Relaxed crystal structures

Ga3N2 (I-4m2), relaxed in r2SCAN:
{"group": "I-4m2", "cell": {"a": 3.116, "c": 13.279}, "sites": [["Ga", "2a", 0, 0, 0], ["Ga", "4e", 0, 0, 0.3208], ["N", "4f", 0, 0.5, 0.0866]]}

Ga3N2 (P-3m1), relaxed in r2SCAN:
{"group": "P-3m1", "cell": {"a": 3.22, "c": 14.533}, "sites": [["Ga", "2c", 0, 0, 0.0847], ["N", "2d", "1/3", "2/3", 0.1375], ["Ga", "2d", "1/3", "2/3", 0.2665], ["N", "2d", "2/3", "1/3", 0.3165], ["Ga", "2d", "2/3", "1/3", 0.4456]]}

Ga3N2 (P3m1), relaxed in r2SCAN:
{"group": "P3m1", "cell": {"a": 3.206, "c": 14.506}, "sites": [["N", "1a", 0, 0, 0], ["Ga", "1b", "1/3", "2/3", 0.0442], ["N", "1b", "1/3", "2/3", 0.1781], ["Ga", "1a", 0, 0, 0.2228], ["N", "1a", 0, 0, 0.3566], ["Ga", "1b", "1/3", "2/3", 0.4011], ["N", "1b", "1/3", "2/3", 0.535], ["Ga", "1c", "2/3", "1/3", 0.5814], ["Ga", "1c", "2/3", "1/3", 0.7516], ["Ga", "1a", 0, 0, 0.8664]]}

Ga3N2 (Imm2), relaxed in r2SCAN:
{"group": "Imm2", "cell": {"a": 3.177, "b": 9.116, "c": 4.4}, "sites": [["Ga", "2b", 0, 0.5, 0.545], ["Ga", "4d", 0, 0.1556, 0.4834], ["N", "4d", 0, 0.3361, 0.2468]]}

Ga3N2 (P3m1), relaxed in r2SCAN:
{"group": "P3m1", "cell": {"a": 3.184, "c": 117.95}, "sites": [["N", "1a", 0, 0, 0], ["Ga", "1b", "1/3", "2/3", 0.0054], ["N", "1b", "1/3", "2/3", 0.0219], ["Ga", "1a", 0, 0, 0.0274], ["N", "1a", 0, 0, 0.0439], ["Ga", "1b", "1/3", "2/3", 0.0494], ["N", "1b", "1/3", "2/3", 0.0659], ["Ga", "1a", 0, 0, 0.0713], ["N", "1a", 0, 0, 0.0879], ["Ga", "1b", "1/3", "2/3", 0.0933], ["N", "1b", "1/3", "2/3", 0.1099], ["Ga", "1a", 0, 0, 0.1153], ["N", "1a", 0, 0, 0.1318], ["Ga", "1b", "1/3", "2/3", 0.1373], ["N", "1b", "1/3", "2/3", 0.1538], ["Ga", "1a", 0, 0, 0.1592], ["N", "1a", 0, 0, 0.1758], ["Ga", "1b", "1/3", "2/3", 0.1812], ["N", "1b", "1/3", "2/3", 0.1978], ["Ga", "1a", 0, 0, 0.2032], ["N", "1a", 0, 0, 0.2197], ["Ga", "1b", "1/3", "2/3", 0.2252], ["N", "1b", "1/3", "2/3", 0.2417], ["Ga", "1a", 0, 0, 0.2471], ["N", "1a", 0, 0, 0.2637], ["Ga", "1b", "1/3", "2/3", 0.2691], ["N", "1b", "1/3", "2/3", 0.2857], ["Ga", "1a", 0, 0, 0.2911], ["N", "1a", 0, 0, 0.3076], ["Ga", "1b", "1/3", "2/3", 0.3131], ["N", "1b", "1/3", "2/3", 0.3296], ["Ga", "1a", 0, 0, 0.335], ["N", "1a", 0, 0, 0.3516], ["Ga", "1b", "1/3", "2/3", 0.357], ["N", "1b", "1/3", "2/3", 0.3736], ["Ga", "1a", 0, 0, 0.379], ["N", "1a", 0, 0, 0.3955], ["Ga", "1b", "1/3", "2/3", 0.401], ["N", "1b", "1/3", "2/3", 0.4175], ["Ga", "1a", 0, 0, 0.423], ["N", "1a", 0, 0, 0.4395], ["Ga", "1b", "1/3", "2/3", 0.4449], ["N", "1b", "1/3", "2/3", 0.4615], ["Ga", "1a", 0, 0, 0.4669], ["N", "1a", 0, 0, 0.4835], ["Ga", "1b", "1/3", "2/3", 0.4889], ["N", "1b", "1/3", "2/3", 0.5054], ["Ga", "1a", 0, 0, 0.5109], ["N", "1a", 0, 0, 0.5274], ["Ga", "1b", "1/3", "2/3", 0.5328], ["N", "1b", "1/3", "2/3", 0.5494], ["Ga", "1a", 0, 0, 0.5548], ["N", "1a", 0, 0, 0.5714], ["Ga", "1b", "1/3", "2/3", 0.5768], ["N", "1b", "1/3", "2/3", 0.5933], ["Ga", "1a", 0, 0, 0.5988], ["N", "1a", 0, 0, 0.6153], ["Ga", "1b", "1/3", "2/3", 0.6207], ["N", "1b", "1/3", "2/3", 0.6373], ["Ga", "1a", 0, 0, 0.6427], ["N", "1a", 0, 0, 0.6593], ["Ga", "1b", "1/3", "2/3", 0.6647], ["N", "1b", "1/3", "2/3", 0.6813], ["Ga", "1a", 0, 0, 0.6869], ["Ga", "1a", 0, 0, 0.7081], ["Ga", "1b", "1/3", "2/3", 0.7237], ["Ga", "1b", "1/3", "2/3", 0.7446], ["Ga", "1c", "2/3", "1/3", 0.7604], ["Ga", "1c", "2/3", "1/3", 0.7815], ["Ga", "1a", 0, 0, 0.7975], ["Ga", "1a", 0, 0, 0.8188], ["Ga", "1b", "1/3", "2/3", 0.8349], ["Ga", "1b", "1/3", "2/3", 0.856], ["Ga", "1c", "2/3", "1/3", 0.8721], ["Ga", "1c", "2/3", "1/3", 0.8933], ["Ga", "1a", 0, 0, 0.9094], ["Ga", "1a", 0, 0, 0.9308], ["Ga", "1b", "1/3", "2/3", 0.9469], ["Ga", "1b", "1/3", "2/3", 0.9682], ["Ga", "1a", 0, 0, 0.9833]]}

Ga3N2 (P3m1), relaxed in r2SCAN:
{"group": "P3m1", "cell": {"a": 3.188, "c": 115.625}, "sites": [["N", "1a", 0, 0, 0], ["Ga", "1b", "1/3", "2/3", 0.0055], ["N", "1b", "1/3", "2/3", 0.0224], ["Ga", "1a", 0, 0, 0.0279], ["N", "1a", 0, 0, 0.0448], ["Ga", "1b", "1/3", "2/3", 0.0503], ["N", "1b", "1/3", "2/3", 0.0672], ["Ga", "1a", 0, 0, 0.0727], ["N", "1a", 0, 0, 0.0896], ["Ga", "1b", "1/3", "2/3", 0.0951], ["N", "1b", "1/3", "2/3", 0.112], ["Ga", "1a", 0, 0, 0.1175], ["N", "1a", 0, 0, 0.1344], ["Ga", "1b", "1/3", "2/3", 0.1399], ["N", "1b", "1/3", "2/3", 0.1568], ["Ga", "1a", 0, 0, 0.1623], ["N", "1a", 0, 0, 0.1792], ["Ga", "1b", "1/3", "2/3", 0.1847], ["N", "1b", "1/3", "2/3", 0.2016], ["Ga", "1a", 0, 0, 0.2071], ["N", "1a", 0, 0, 0.224], ["Ga", "1b", "1/3", "2/3", 0.2295], ["N", "1b", "1/3", "2/3", 0.2464], ["Ga", "1a", 0, 0, 0.2519], ["N", "1a", 0, 0, 0.2688], ["Ga", "1b", "1/3", "2/3", 0.2743], ["N", "1b", "1/3", "2/3", 0.2912], ["Ga", "1a", 0, 0, 0.2967], ["N", "1a", 0, 0, 0.3136], ["Ga", "1b", "1/3", "2/3", 0.3191], ["N", "1b", "1/3", "2/3", 0.336], ["Ga", "1a", 0, 0, 0.3415], ["N", "1a", 0, 0, 0.3584], ["Ga", "1b", "1/3", "2/3", 0.3639], ["N", "1b", "1/3", "2/3", 0.3808], ["Ga", "1a", 0, 0, 0.3863], ["N", "1a", 0, 0, 0.4032], ["Ga", "1b", "1/3", "2/3", 0.4087], ["N", "1b", "1/3", "2/3", 0.4256], ["Ga", "1a", 0, 0, 0.4311], ["N", "1a", 0, 0, 0.448], ["Ga", "1b", "1/3", "2/3", 0.4535], ["N", "1b", "1/3", "2/3", 0.4704], ["Ga", "1a", 0, 0, 0.4759], ["N", "1a", 0, 0, 0.4928], ["Ga", "1b", "1/3", "2/3", 0.4983], ["N", "1b", "1/3", "2/3", 0.5152], ["Ga", "1a", 0, 0, 0.5207], ["N", "1a", 0, 0, 0.5376], ["Ga", "1b", "1/3", "2/3", 0.5431], ["N", "1b", "1/3", "2/3", 0.56], ["Ga", "1a", 0, 0, 0.5655], ["N", "1a", 0, 0, 0.5824], ["Ga", "1b", "1/3", "2/3", 0.5879], ["N", "1b", "1/3", "2/3", 0.6048], ["Ga", "1a", 0, 0, 0.6103], ["N", "1a", 0, 0, 0.6272], ["Ga", "1b", "1/3", "2/3", 0.6327], ["N", "1b", "1/3", "2/3", 0.6496], ["Ga", "1a", 0, 0, 0.6551], ["N", "1a", 0, 0, 0.672], ["Ga", "1b", "1/3", "2/3", 0.6775], ["N", "1b", "1/3", "2/3", 0.6944], ["Ga", "1a", 0, 0, 0.7002], ["Ga", "1a", 0, 0, 0.7218], ["Ga", "1b", "1/3", "2/3", 0.7384], ["Ga", "1c", "2/3", "1/3", 0.7557], ["Ga", "1a", 0, 0, 0.7727], ["Ga", "1b", "1/3", "2/3", 0.79], ["Ga", "1c", "2/3", "1/3", 0.8072], ["Ga", "1a", 0, 0, 0.8246], ["Ga", "1b", "1/3", "2/3", 0.8419], ["Ga", "1c", "2/3", "1/3", 0.8594], ["Ga", "1a", 0, 0, 0.877], ["Ga", "1b", "1/3", "2/3", 0.8947], ["Ga", "1c", "2/3", "1/3", 0.9124], ["Ga", "1a", 0, 0, 0.9303], ["Ga", "1b", "1/3", "2/3", 0.9482], ["Ga", "1c", "2/3", "1/3", 0.9661], ["Ga", "1a", 0, 0, 0.9829]]}

Ga3N2 (Pm), relaxed in r2SCAN:
{"group": "Pm", "cell": {"a": 5.516, "b": 3.174, "c": 59.167, "beta": 92.38}, "sites": [["Ga", "1a", 0, 0, 0], ["Ga", "1a", 0.0078, 0, 0.1566], ["Ga", "1a", 0.0297, 0, 0.1988], ["Ga", "1a", 0.0612, 0, 0.3153], ["Ga", "1a", 0.1008, 0, 0.4032], ["Ga", "1a", 0.14, 0, 0.4909], ["Ga", "1a", 0.1791, 0, 0.5786], ["Ga", "1a", 0.2181, 0, 0.6664], ["Ga", "1a", 0.2442, 0, 0.0897], ["Ga", "1a", 0.2571, 0, 0.7541], ["Ga", "1a", 0.2965, 0, 0.8419], ["Ga", "1a", 0.3338, 0, 0.929], ["Ga", "1a", 0.3755, 0, 0.2714], ["Ga", "1a", 0.3841, 0, 0.2293], ["Ga", "1a", 0.4141, 0, 0.3593], ["Ga", "1a", 0.4535, 0, 0.447], ["Ga", "1a", 0.4926, 0, 0.5348], ["Ga", "1a", 0.5148, 0, 0.1588], ["Ga", "1a", 0.5317, 0, 0.6225], ["Ga", "1a", 0.5708, 0, 0.7102], ["Ga", "1a", 0.6098, 0, 0.798], ["Ga", "1a", 0.6343, 0, 0.9735], ["Ga", "1a", 0.6502, 0, 0.8858], ["Ga", "1a", 0.6788, 0, 0.0324], ["Ga", "1a", 0.7052, 0, 0.0873], ["Ga", "1b", 0.0317, 0.5, 0.6225], ["Ga", "1b", 0.0708, 0.5, 0.7102], ["Ga", "1b", 0.1099, 0.5, 0.798], ["Ga", "1b", 0.1474, 0.5, 0.8856], ["Ga", "1b", 0.2501, 0.5, 0.9734], ["Ga", "1b", 0.2514, 0.5, 0.1268], ["Ga", "1b", 0.2682, 0.5, 0.0291], ["Ga", "1b", 0.4968, 0.5, 0.1948], ["Ga", "1b", 0.5619, 0.5, 0.3155], ["Ga", "1b", 0.6008, 0.5, 0.4032], ["Ga", "1b", 0.6399, 0.5, 0.4909], ["Ga", "1b", 0.6791, 0.5, 0.5786], ["Ga", "1b", 0.7181, 0.5, 0.6664], ["Ga", "1b", 0.748, 0.5, 0.1255], ["Ga", "1b", 0.7572, 0.5, 0.7541], ["Ga", "1b", 0.7959, 0.5, 0.8418], ["Ga", "1b", 0.831, 0.5, 0.2284], ["Ga", "1b", 0.8362, 0.5, 0.9302], ["Ga", "1b", 0.8746, 0.5, 0.2708], ["Ga", "1b", 0.9145, 0.5, 0.3593], ["Ga", "1b", 0.9535, 0.5, 0.447], ["Ga", "1b", 0.9705, 0.5, 0.0614], ["Ga", "1b", 0.9926, 0.5, 0.5348], ["N", "1a", 0.0465, 0, 0.2822], ["N", "1a", 0.0862, 0, 0.3702], ["N", "1a", 0.1254, 0, 0.4579], ["N", "1a", 0.1646, 0, 0.5456], ["N", "1a", 0.2036, 0, 0.6334], ["N", "1a", 0.2427, 0, 0.7211], ["N", "1a", 0.2818, 0, 0.8088], ["N", "1a", 0.3202, 0, 0.8962], ["N", "1a", 0.3989, 0, 0.3263], ["N", "1a", 0.4386, 0, 0.414], ["N", "1a", 0.4777, 0, 0.5017], ["N", "1a", 0.5168, 0, 0.5895], ["N", "1a", 0.5559, 0, 0.6772], ["N", "1a", 0.5949, 0, 0.765], ["N", "1a", 0.6343, 0, 0.8528], ["N", "1a", 0.6712, 0, 0.9404], ["N", "1b", 0.0168, 0.5, 0.5895], ["N", "1b", 0.0559, 0.5, 0.6772], ["N", "1b", 0.0949, 0.5, 0.765], ["N", "1b", 0.1336, 0.5, 0.8526], ["N", "1b", 0.1744, 0.5, 0.9404], ["N", "1b", 0.5478, 0.5, 0.2826], ["N", "1b", 0.5863, 0.5, 0.3701], ["N", "1b", 0.6254, 0.5, 0.4579], ["N", "1b", 0.6646, 0.5, 0.5456], ["N", "1b", 0.7036, 0.5, 0.6334], ["N", "1b", 0.7427, 0.5, 0.7211], ["N", "1b", 0.7816, 0.5, 0.8088], ["N", "1b", 0.8212, 0.5, 0.8969], ["N", "1b", 0.8997, 0.5, 0.3263], ["N", "1b", 0.9385, 0.5, 0.414], ["N", "1b", 0.9777, 0.5, 0.5017]]}

Ga3N2 (Cmc21), relaxed in r2SCAN:
{"group": "Cmc2_1", "cell": {"a": 3.181, "b": 123.689, "c": 5.202}, "sites": [["Ga", "4a", 0, 0.0074, 0.0001], ["Ga", "4a", 0, 0.0371, 0.5001], ["Ga", "4a", 0, 0.052, 0.0001], ["Ga", "4a", 0, 0.0817, 0.5001], ["Ga", "4a", 0, 0.0965, 0.0001], ["Ga", "4a", 0, 0.1262, 0.5001], ["Ga", "4a", 0, 0.141, 0], ["Ga", "4a", 0, 0.171, 0.4951], ["Ga", "4a", 0, 0.1861, 0.9328], ["Ga", "4a", 0, 0.1912, 0.4092], ["Ga", "4a", 0, 0.2213, 0.6912], ["Ga", "4a", 0, 0.2258, 0.187], ["Ga", "4a", 0, 0.2571, 0.5021], ["Ga", "4a", 0, 0.2611, 0.0122], ["Ga", "4a", 0, 0.2922, 0.743], ["Ga", "4a", 0, 0.2975, 0.2552], ["Ga", "4a", 0, 0.3367, 0.4997], ["Ga", "4a", 0, 0.3515, 0.0005], ["Ga", "4a", 0, 0.3812, 0.5001], ["Ga", "4a", 0, 0.3961, 0.0001], ["Ga", "4a", 0, 0.4258, 0.5001], ["Ga", "4a", 0, 0.4406, 0.0001], ["Ga", "4a", 0, 0.4703, 0.5001], ["Ga", "4a", 0, 0.4852, 0.0001], ["N", "4a", 0, 0.0074, 0.3762], ["N", "4a", 0, 0.0371, 0.8762], ["N", "4a", 0, 0.052, 0.3762], ["N", "4a", 0, 0.0817, 0.8762], ["N", "4a", 0, 0.0965, 0.3762], ["N", "4a", 0, 0.1262, 0.8762], ["N", "4a", 0, 0.1411, 0.3761], ["N", "4a", 0, 0.1704, 0.8721], ["N", "4a", 0, 0.3366, 0.874], ["N", "4a", 0, 0.3516, 0.376], ["N", "4a", 0, 0.3812, 0.8762], ["N", "4a", 0, 0.3961, 0.3762], ["N", "4a", 0, 0.4258, 0.8762], ["N", "4a", 0, 0.4406, 0.3762], ["N", "4a", 0, 0.4703, 0.8762], ["N", "4a", 0, 0.4852, 0.3762]]}

Ga3N2 (Pm), relaxed in r2SCAN:
{"group": "Pm", "cell": {"a": 5.54, "b": 3.186, "c": 57.62, "beta": 89.8}, "sites": [["N", "1a", 0, 0, 0], ["N", "1b", 0.5022, 0.5, -0.0005], ["Ga", "1a", 0.3329, 0, 0.0102], ["Ga", "1b", 0.8349, 0.5, 0.0113], ["N", "1a", 0.3324, 0, 0.0443], ["N", "1b", 0.8322, 0.5, 0.045], ["Ga", "1a", 0.0003, 0, 0.0558], ["Ga", "1b", 0.4978, 0.5, 0.0557], ["N", "1a", -0.0016, 0, 0.0896], ["N", "1b", 0.4976, 0.5, 0.0896], ["Ga", "1a", 0.3307, 0, 0.1007], ["Ga", "1b", 0.8303, 0.5, 0.1006], ["N", "1a", 0.329, 0, 0.1346], ["N", "1b", 0.8289, 0.5, 0.1345], ["Ga", "1a", -0.0044, 0, 0.1456], ["Ga", "1b", 0.4957, 0.5, 0.1456], ["N", "1a", -0.0053, 0, 0.1795], ["N", "1b", 0.4947, 0.5, 0.1795], ["Ga", "1a", 0.3271, 0, 0.1905], ["Ga", "1b", 0.8271, 0.5, 0.1905], ["N", "1a", 0.3256, 0, 0.2244], ["N", "1b", 0.8256, 0.5, 0.2244], ["Ga", "1a", -0.0077, 0, 0.2355], ["Ga", "1b", 0.4923, 0.5, 0.2355], ["N", "1a", -0.0087, 0, 0.2693], ["N", "1b", 0.4913, 0.5, 0.2693], ["Ga", "1a", 0.3238, 0, 0.2804], ["Ga", "1b", 0.8238, 0.5, 0.2804], ["N", "1a", 0.3223, 0, 0.3143], ["N", "1b", 0.8223, 0.5, 0.3143], ["Ga", "1a", -0.011, 0, 0.3253], ["Ga", "1b", 0.489, 0.5, 0.3253], ["N", "1a", -0.012, 0, 0.3592], ["N", "1b", 0.488, 0.5, 0.3592], ["Ga", "1a", 0.3204, 0, 0.3703], ["Ga", "1b", 0.8204, 0.5, 0.3703], ["N", "1a", 0.3189, 0, 0.4041], ["N", "1b", 0.8189, 0.5, 0.4041], ["Ga", "1a", -0.0143, 0, 0.4152], ["Ga", "1b", 0.4857, 0.5, 0.4152], ["N", "1a", -0.0153, 0, 0.449], ["N", "1b", 0.4847, 0.5, 0.449], ["Ga", "1a", 0.3171, 0, 0.4601], ["Ga", "1b", 0.8171, 0.5, 0.4601], ["N", "1a", 0.3156, 0, 0.494], ["N", "1b", 0.8156, 0.5, 0.494], ["Ga", "1a", -0.0177, 0, 0.505], ["Ga", "1b", 0.4823, 0.5, 0.505], ["N", "1a", -0.0186, 0, 0.5389], ["N", "1b", 0.4813, 0.5, 0.5389], ["Ga", "1a", 0.3138, 0, 0.55], ["Ga", "1b", 0.8138, 0.5, 0.55], ["N", "1a", 0.3123, 0, 0.5838], ["N", "1b", 0.8123, 0.5, 0.5838], ["Ga", "1a", -0.0211, 0, 0.5949], ["Ga", "1b", 0.4791, 0.5, 0.5949], ["N", "1a", -0.0222, 0, 0.6288], ["N", "1b", 0.4783, 0.5, 0.6288], ["Ga", "1a", 0.3104, 0, 0.6398], ["Ga", "1b", 0.8107, 0.5, 0.6399], ["N", "1a", 0.3086, 0, 0.6736], ["N", "1b", 0.8097, 0.5, 0.6739], ["Ga", "1a", 0.6413, 0, 0.6851], ["Ga", "1b", 0.1425, 0.5, 0.6855], ["Ga", "1a", 0.5874, 0, 0.7283], ["Ga", "1b", 0.1704, 0.5, 0.7291], ["Ga", "1a", -0.0598, 0, 0.7585], ["Ga", "1b", 0.5062, 0.5, 0.7652], ["Ga", "1a", 0.2576, 0, 0.7939], ["Ga", "1b", 0.8438, 0.5, 0.7987], ["Ga", "1a", 0.5947, 0, 0.8273], ["Ga", "1b", 0.1858, 0.5, 0.8331], ["Ga", "1a", -0.0701, 0, 0.8615], ["Ga", "1b", 0.5283, 0.5, 0.8687], ["Ga", "1a", 0.2624, 0, 0.8956], ["Ga", "1b", 0.8739, 0.5, 0.9026], ["Ga", "1a", 0.5955, 0, 0.9272], ["Ga", "1b", 0.1925, 0.5, 0.9383], ["Ga", "1a", -0.046, 0, 0.9659], ["Ga", "1b", 0.57, 0.5, 0.9659]]}

Ga3N2 (P-4m2), relaxed in r2SCAN:
{"group": "P-4m2", "cell": {"a": 3.189, "c": 51.202}, "sites": [["Ga", "1a", 0, 0, 0], ["Ga", "1d", 0, 0, 0.5], ["Ga", "2e", 0, 0, 0.0876], ["Ga", "2e", 0, 0, 0.1752], ["Ga", "2e", 0, 0, 0.2628], ["Ga", "2e", 0, 0, 0.3509], ["Ga", "2f", 0.5, 0.5, 0.0438], ["Ga", "2f", 0.5, 0.5, 0.1314], ["Ga", "2f", 0.5, 0.5, 0.219], ["Ga", "2f", 0.5, 0.5, 0.3066], ["Ga", "2f", 0.5, 0.5, 0.4252], ["Ga", "2g", 0, 0.5, 0.3882], ["Ga", "2g", 0, 0.5, 0.5373], ["N", "2g", 0, 0.5, 0.0219], ["N", "2g", 0, 0.5, 0.1095], ["N", "2g", 0, 0.5, 0.1971], ["N", "2g", 0, 0.5, 0.2847], ["N", "2g", 0, 0.5, 0.6715], ["N", "2g", 0, 0.5, 0.7591], ["N", "2g", 0, 0.5, 0.8467], ["N", "2g", 0, 0.5, 0.9343]]}

Ga3N2 (P-4m2), no spin, relaxed in r2SCAN:
{"group": "P-4m2", "cell": {"a": 3.189, "c": 102.41}, "sites": [["Ga", "1a", 0, 0, 0], ["Ga", "1d", 0, 0, 0.5], ["Ga", "2e", 0, 0, 0.0438], ["Ga", "2e", 0, 0, 0.0876], ["Ga", "2e", 0, 0, 0.1314], ["Ga", "2e", 0, 0, 0.1752], ["Ga", "2e", 0, 0, 0.219], ["Ga", "2e", 0, 0, 0.2628], ["Ga", "2e", 0, 0, 0.3066], ["Ga", "2e", 0, 0, 0.3506], ["Ga", "2f", 0.5, 0.5, 0.0219], ["Ga", "2f", 0.5, 0.5, 0.0657], ["Ga", "2f", 0.5, 0.5, 0.1095], ["Ga", "2f", 0.5, 0.5, 0.1533], ["Ga", "2f", 0.5, 0.5, 0.1971], ["Ga", "2f", 0.5, 0.5, 0.2409], ["Ga", "2f", 0.5, 0.5, 0.2847], ["Ga", "2f", 0.5, 0.5, 0.3285], ["Ga", "2g", 0, 0.5, 0.3693], ["Ga", "2f", 0.5, 0.5, 0.3877], ["Ga", "2g", 0, 0.5, 0.5935], ["Ga", "2e", 0, 0, 0.4252], ["Ga", "2g", 0, 0.5, 0.4439], ["Ga", "2f", 0.5, 0.5, 0.4626], ["Ga", "2g", 0, 0.5, 0.5187], ["N", "2g", 0, 0.5, 0.0109], ["N", "2g", 0, 0.5, 0.0547], ["N", "2g", 0, 0.5, 0.0985], ["N", "2g", 0, 0.5, 0.1423], ["N", "2g", 0, 0.5, 0.1861], ["N", "2g", 0, 0.5, 0.2299], ["N", "2g", 0, 0.5, 0.2737], ["N", "2g", 0, 0.5, 0.3175], ["N", "2g", 0, 0.5, 0.9672], ["N", "2g", 0, 0.5, 0.9234], ["N", "2g", 0, 0.5, 0.8796], ["N", "2g", 0, 0.5, 0.8358], ["N", "2g", 0, 0.5, 0.792], ["N", "2g", 0, 0.5, 0.7482], ["N", "2g", 0, 0.5, 0.7044], ["N", "2g", 0, 0.5, 0.6606]]}
